Relaxed structures: P6322 CaTa4O11(10-12) on P63/mmc WS2(0001)

1 cell of CaTa4O11(10-12) on 12 of WS2(0001), with [1-210] along [11-20]; the film is strained by +2.1% and +0.9% in the plane and −1.3% along its normal. The learned potential PET-MAD placed the film on the substrate, for up to three pairs of terminations. DFT then relaxed up to 6 Å on each side of the interface, with the rest of the substrate held and the rest of the film rigid, and the same atoms of each slab alone.

The interface (10 Ca, 110 O, 96 S, 40 Ta and 48 W atoms), relaxed in r2SCAN+rVV10:
304
Lattice="-6.3348 0 0 0 -16.4583 0 0 0 56" pbc="T T F"
S -4.75 -15.545 6.541
S -1.583 -15.545 6.541
S -6.334 -12.802 6.541
S -3.166 -12.802 6.541
S -4.75 -10.059 6.541
S -1.583 -10.059 6.541
S -6.334 -7.316 6.541
S -3.166 -7.316 6.541
S -4.75 -4.573 6.541
S -1.583 -4.573 6.541
S -6.334 -1.83 6.541
S -3.166 -1.83 6.541
W -3.168 -14.631 8.103
W -0.001 -14.631 8.103
W -4.752 -11.888 8.103
W -1.584 -11.888 8.103
W -3.168 -9.145 8.103
W -0.001 -9.145 8.103
W -4.752 -6.402 8.103
W -1.584 -6.402 8.103
W -3.168 -3.659 8.103
W -0.001 -3.659 8.103
W -4.752 -0.916 8.103
W -1.584 -0.916 8.103
S -4.751 -15.544 9.665
S -1.584 -15.544 9.665
S -3.167 -12.801 9.665
S 0 -12.801 9.665
S -4.751 -10.058 9.665
S -1.584 -10.058 9.665
S -3.167 -7.315 9.665
S 0 -7.315 9.665
S -4.751 -4.572 9.665
S -1.584 -4.572 9.665
S -3.167 -1.829 9.665
S 0 -1.829 9.665
S -3.167 -14.63 12.718
S 0 -14.63 12.718
S -4.751 -11.887 12.718
S -1.584 -11.887 12.718
S -3.167 -9.143 12.718
S 0 -9.143 12.718
S -4.751 -6.401 12.718
S -1.584 -6.401 12.718
S -3.167 -3.657 12.718
S 0 -3.657 12.718
S -4.751 -0.914 12.718
S -1.584 -0.914 12.718
W -4.751 -15.544 14.28
W -1.584 -15.544 14.28
W -3.167 -12.801 14.28
W 0 -12.801 14.28
W -4.751 -10.058 14.28
W -1.584 -10.058 14.28
W -3.167 -7.315 14.28
W 0 -7.315 14.28
W -4.751 -4.572 14.28
W -1.584 -4.572 14.28
W -3.167 -1.829 14.28
W 0 -1.829 14.28
S -3.167 -14.63 15.842
S 0 -14.63 15.842
S -4.751 -11.887 15.842
S -1.584 -11.887 15.842
S -3.167 -9.143 15.842
S 0 -9.143 15.842
S -4.751 -6.401 15.842
S -1.584 -6.401 15.842
S -3.167 -3.657 15.842
S 0 -3.657 15.842
S -4.751 -0.914 15.842
S -1.584 -0.914 15.842
S -4.751 -15.544 18.928
S -1.584 -15.544 18.928
S -3.167 -12.801 18.928
S 0 -12.801 18.928
S -4.751 -10.058 18.928
S -1.584 -10.058 18.928
S -3.167 -7.315 18.928
S 0 -7.315 18.928
S -4.751 -4.572 18.928
S -1.584 -4.572 18.928
S -3.167 -1.829 18.928
S 0 -1.829 18.928
W -3.167 -14.63 20.489
W 0 -14.63 20.489
W -4.751 -11.887 20.489
W -1.584 -11.887 20.489
W -3.167 -9.143 20.489
W 0 -9.143 20.489
W -4.751 -6.401 20.489
W -1.584 -6.401 20.489
W -3.167 -3.657 20.489
W 0 -3.657 20.489
W -4.751 -0.914 20.489
W -1.584 -0.914 20.489
S -4.751 -15.544 22.051
S -1.584 -15.544 22.051
S -3.167 -12.801 22.051
S 0 -12.801 22.051
S -4.751 -10.058 22.051
S -1.584 -10.058 22.051
S -3.167 -7.315 22.051
S 0 -7.315 22.051
S -4.751 -4.572 22.051
S -1.584 -4.572 22.051
S -3.167 -1.829 22.051
S 0 -1.829 22.051
S -4.731 -13.705 25.148
S -3.169 -10.96 25.131
S 0 -10.966 25.12
S -4.759 -8.204 25.114
S -1.611 -8.2 25.115
S -3.181 -5.458 25.129
S -0.015 -5.462 25.146
S -4.743 -2.712 25.141
S -1.585 -2.718 25.137
S -6.313 -16.436 25.152
S -3.156 -16.435 25.151
S -1.562 -13.703 25.167
W -6.3 -14.615 26.721
W -3.154 -14.614 26.719
W -4.748 -11.868 26.701
W -1.579 -11.851 26.7
W -3.182 -9.125 26.684
W -0.021 -9.12 26.657
W -4.755 -6.384 26.69
W -1.614 -6.384 26.695
W -6.334 -3.621 26.692
W -3.169 -3.639 26.708
W -4.736 -0.895 26.718
W -1.569 -0.893 26.703
S 0 -10.914 28.237
S -4.79 -8.225 28.228
S -0.016 -5.466 28.248
S -6.32 -16.448 28.288
S -3.142 -16.445 28.276
S -4.72 -13.694 28.272
S -1.551 -13.686 28.274
S -3.17 -10.935 28.255
S -1.598 -8.218 28.252
S -3.189 -5.479 28.256
S -4.753 -2.721 28.265
S -1.574 -2.719 28.259
O -5.894 -12.47 30.596
O -1.878 -4.553 30.675
O -3.171 -2.171 30.674
O -2.998 -12.623 30.823
O -4.708 -4.453 30.757
O -3.868 -7.438 30.932
O -4.333 -15.651 31.022
O -4.72 -10.201 31.015
Ta -1.176 -13.222 31.114
Ta -0.131 -5.095 31.068
O -0.254 -6.911 31.479
O -0.827 -14.976 31.569
Ta -5.216 -8.465 31.56
Ca -2.326 -0.34 31.588
Ta -3.287 -3.58 31.782
Ta -4.43 -11.961 31.922
O -0.759 -9.337 32.225
Ta -5.291 -15.632 32.544
O -0.052 -0.846 32.479
O -0.187 -4.189 32.616
O -1.155 -12.438 32.723
Ca -2.363 -7.33 32.762
O -4.83 -13.639 32.858
O -2.137 -2.368 33.041
O -3.138 -10.991 33.102
O -4.558 -2.776 33.123
O -4.49 -8.389 33.256
O -2.801 -5.019 33.411
O -3.784 -0.109 33.355
O -5.486 -11.119 33.503
Ta -1.14 -10.627 33.569
Ta -0.187 -2.466 33.612
O -2.319 -9.279 34.468
O -6.016 -15.479 34.572
Ta -3.389 -1.57 34.618
Ta -4.312 -9.829 34.659
O -6.27 -9.43 35.021
O -1.686 -6.833 35.01
O -0.723 -3.783 34.972
O -1.471 -1.151 34.995
O -1.204 -11.845 35.131
O -5.415 -1.722 35.054
Ca -5.512 -13.297 35.348
Ta -2.294 -4.935 35.313
O -3.312 -3.239 35.583
O -3.895 -11.279 35.792
Ta -1.335 -8.468 36.049
O -3.722 -0.241 36.049
Ta -0.089 -0.241 36.05
O -4.009 -8.469 36.051
O -3.894 -5.657 36.308
O -3.319 -13.697 36.511
Ta -2.285 -11.998 36.703
Ca -5.455 -3.765 36.709
O -1.5 -15.803 37.051
O -5.448 -15.216 37.104
O -1.729 -10.108 37.066
O -6.243 -7.564 37.051
O -1.242 -4.994 37.074
O -0.683 -13.05 37.272
Ta -3.434 -15.404 37.483
Ta -4.314 -7.175 37.474
O -6.017 -1.483 37.5
O -2.293 -7.593 37.634
O -5.461 -5.774 38.452
Ta -0.267 -14.421 38.606
O -2.845 -11.887 38.586
Ta -1.147 -6.195 38.611
O -3.851 -0.322 38.813
O -2.281 -14.614 38.983
O -4.665 -14.026 39.031
O -4.403 -8.37 39.016
O -3.072 -5.801 39.042
O -4.893 -3.261 39.021
Ca -2.288 -9.608 39.381
Ta -5.453 -1.369 39.386
O -0.153 -16.131 39.574
O -0.728 -7.71 39.78
Ta -3.256 -13.13 40.038
O -0.555 -13.13 40.038
Ta -4.503 -4.899 40.038
O -0.842 -4.899 40.039
O -0.727 -2.088 40.296
O -0.151 -10.127 40.5
Ta -5.453 -8.429 40.691
Ca -2.287 -0.196 40.698
O -4.668 -12.235 41.039
O -3.076 -3.995 41.04
O -2.281 -11.646 41.092
O -4.896 -6.539 41.054
O -4.409 -1.425 41.062
O -3.851 -9.481 41.261
O -2.849 -14.373 41.488
Ta -0.267 -11.835 41.471
Ta -1.147 -3.606 41.463
O -5.461 -4.024 41.623
O -2.294 -2.205 42.441
Ta -3.434 -10.852 42.595
O -6.013 -8.318 42.574
Ta -4.314 -2.626 42.6
O -0.683 -13.211 42.802
O -1.726 -16.151 43.01
O -5.448 -11.044 42.971
O -1.498 -10.457 43.019
O -1.235 -4.801 43.005
O -6.239 -2.232 43.031
Ta -2.285 -14.259 43.374
Ca -5.456 -6.039 43.37
O -3.32 -12.562 43.562
O -3.895 -4.141 43.769
O -3.722 -9.561 44.026
Ta -0.089 -9.561 44.027
O -4.009 -1.331 44.027
Ta -1.335 -1.33 44.026
O -3.894 -14.978 44.285
O -3.319 -6.559 44.488
Ca -5.515 -12.953 44.74
Ta -2.295 -4.861 44.783
O -1.169 -14.417 44.911
O -5.41 -8.079 45.022
O -1.475 -8.664 45.081
O -0.747 -6.058 45.054
O -1.694 -2.951 45.071
O -6.26 -0.373 45.056
Ta -4.308 -16.436 45.414
Ta -3.376 -8.232 45.448
O -6.003 -10.787 45.497
O -2.309 -0.482 45.595
Ta -1.117 -15.619 46.494
Ta -0.161 -7.319 46.458
O -5.463 -15.159 46.607
O -3.753 -9.682 46.714
O -2.782 -4.757 46.676
O -4.452 -1.41 46.823
O -3.092 -15.223 47.019
O -4.539 -7.04 46.988
O -2.089 -7.384 47.066
O -1.101 -13.75 47.255
O -4.808 -12.624 47.276
O -0.094 -5.476 47.293
Ca -2.376 -2.469 47.348
Ta -5.255 -10.609 47.553
O -0.034 -8.946 47.576
O -0.77 -0.459 47.836
Ta -4.372 -14.289 48.206
Ta -3.277 -6.245 48.348
Ca -2.291 -9.442 48.477
Ta -5.232 -1.298 48.505
O -0.789 -11.244 48.58
O -0.278 -2.841 48.675
Ta -1.114 -13.037 48.883
Ta -0.092 -4.693 48.889
O -4.278 -10.561 49.046
O -4.724 -16.032 49.078
O -3.936 -2.327 49.198
O -2.904 -13.606 49.297
O -3.171 -7.638 49.436
O -4.73 -5.339 49.369
O -1.763 -5.32 49.391
O -5.896 -13.792 49.533

The strained slab of P6322 CaTa4O11(10-12) alone (10 Ca, 110 O and 40 Ta atoms), relaxed in r2SCAN+rVV10:
160
Lattice="-6.3348 0 0 0 -16.4583 0 0 0 33.6" pbc="T T F"
O -5.74 -7.253 7.213
O -5.938 -12.387 7.389
O -2.773 -2.586 7.467
O -2.927 -12.555 7.587
O -4.774 -10.105 7.806
O -4.318 -15.736 7.851
O -1.903 -5.514 7.914
Ta -1.152 -13.197 8.006
O -4.563 -4.812 8.092
Ta -0.006 -5.55 8.234
O -0.84 -14.979 8.325
Ca -2.36 -0.524 8.358
Ta -5.603 -8.582 8.508
Ta -4.404 -11.924 8.66
Ta -3.014 -3.842 8.725
O -0.958 -9.29 8.991
O -0.485 -3.809 8.996
O -0.053 -0.797 9.327
Ta -5.279 -15.642 9.365
O -4.819 -13.563 9.581
O -0.032 -6.745 9.615
O -1.145 -12.505 9.653
Ca -2.348 -7.159 9.793
O -3.125 -11.018 9.928
O -4.313 -8.428 9.913
O -4.518 -2.838 9.956
O -2.183 -2.314 9.981
O -5.509 -10.982 10.207
O -3.774 -0.075 10.199
O -2.783 -5.023 10.427
Ta -0.134 -2.482 10.365
Ta -1.162 -10.678 10.462
O -2.294 -9.295 11.33
O -5.987 -15.422 11.413
Ta -4.299 -9.76 11.465
Ta -3.39 -1.553 11.453
O -0.628 -3.837 11.711
O -6.244 -9.358 11.805
O -5.389 -1.698 11.881
O -1.467 -1.1 11.903
O -1.135 -11.79 11.996
O -1.737 -6.819 11.966
Ca -5.458 -13.337 12.247
Ta -2.272 -4.836 12.256
O -3.258 -3.18 12.539
O -3.884 -11.24 12.644
O -3.998 -8.429 12.902
Ta -1.324 -8.429 12.901
O -3.711 -0.202 12.901
Ta -0.078 -0.202 12.902
O -3.884 -5.618 13.159
O -3.308 -13.657 13.363
Ta -2.274 -11.959 13.554
Ca -5.444 -3.726 13.561
O -1.489 -15.764 13.902
O -1.718 -10.069 13.917
O -6.232 -7.525 13.903
O -1.231 -4.955 13.925
O -5.437 -15.176 13.955
O -0.672 -13.011 14.124
Ta -3.423 -15.365 14.335
Ta -4.303 -7.136 14.326
O -6.006 -1.444 14.352
O -2.282 -7.554 14.486
O -5.45 -5.735 15.304
O -2.834 -11.848 15.437
Ta -0.256 -14.382 15.458
Ta -1.136 -6.156 15.463
O -3.84 -0.282 15.665
O -2.27 -14.574 15.835
O -4.654 -13.987 15.882
O -4.392 -8.331 15.868
O -3.061 -5.761 15.894
O -4.882 -3.222 15.873
Ca -2.277 -9.569 16.233
Ta -5.442 -1.33 16.237
O -0.142 -16.092 16.426
O -0.717 -7.671 16.632
Ta -3.245 -13.091 16.89
O -0.544 -13.091 16.889
Ta -4.492 -4.86 16.889
O -0.831 -4.86 16.891
O -0.716 -2.049 17.148
O -0.14 -10.088 17.351
Ta -5.442 -8.39 17.543
Ca -2.276 -0.157 17.549
O -4.657 -12.195 17.89
O -2.27 -11.607 17.944
O -4.885 -6.5 17.905
O -3.065 -3.956 17.891
O -4.398 -1.386 17.914
O -3.84 -9.442 18.112
O -2.839 -14.334 18.34
Ta -0.256 -11.796 18.323
Ta -1.136 -3.567 18.314
O -5.449 -3.985 18.474
O -2.283 -2.166 19.292
Ta -3.423 -10.812 19.446
O -6.002 -8.279 19.426
Ta -4.303 -2.587 19.451
O -0.672 -13.172 19.653
O -5.437 -11.005 19.823
O -1.715 -16.111 19.861
O -1.487 -10.418 19.871
O -1.224 -4.762 19.856
O -6.228 -2.192 19.882
Ta -2.274 -14.22 20.226
Ca -5.445 -6 20.221
O -3.309 -12.523 20.414
O -3.884 -4.102 20.62
O -3.711 -9.522 20.878
Ta -0.078 -9.522 20.878
O -3.998 -1.291 20.879
Ta -1.324 -1.291 20.878
O -3.884 -14.938 21.136
O -3.308 -6.519 21.34
Ca -5.504 -12.914 21.592
Ta -2.284 -4.822 21.635
O -1.158 -14.378 21.763
O -1.464 -8.625 21.933
O -5.399 -8.04 21.873
O -0.736 -6.018 21.905
O -1.683 -2.912 21.923
O -6.249 -0.334 21.907
Ta -4.297 -16.396 22.266
O -5.992 -10.748 22.349
Ta -3.365 -8.193 22.299
O -2.298 -0.443 22.446
Ta -1.106 -15.58 23.345
Ta -0.149 -7.28 23.309
O -5.452 -15.12 23.459
O -2.771 -4.718 23.527
O -3.742 -9.643 23.566
O -4.441 -1.371 23.675
O -4.528 -7.001 23.839
O -3.081 -15.184 23.87
O -2.078 -7.345 23.918
O -1.09 -13.71 24.106
O -4.797 -12.585 24.127
O -0.083 -5.437 24.145
Ca -2.365 -2.43 24.2
Ta -5.244 -10.569 24.404
O -0.023 -8.907 24.428
O -0.759 -0.419 24.687
Ta -4.361 -14.249 25.057
Ta -3.266 -6.205 25.2
Ca -2.28 -9.403 25.328
O -0.778 -11.205 25.432
Ta -5.221 -1.259 25.357
O -0.267 -2.802 25.527
Ta -1.103 -12.998 25.735
Ta -0.081 -4.654 25.74
O -4.713 -15.993 25.93
O -4.267 -10.522 25.897
O -3.925 -2.288 26.049
O -2.893 -13.567 26.149
O -4.719 -5.3 26.221
O -1.752 -5.281 26.242
O -3.16 -7.599 26.287
O -5.885 -13.753 26.384
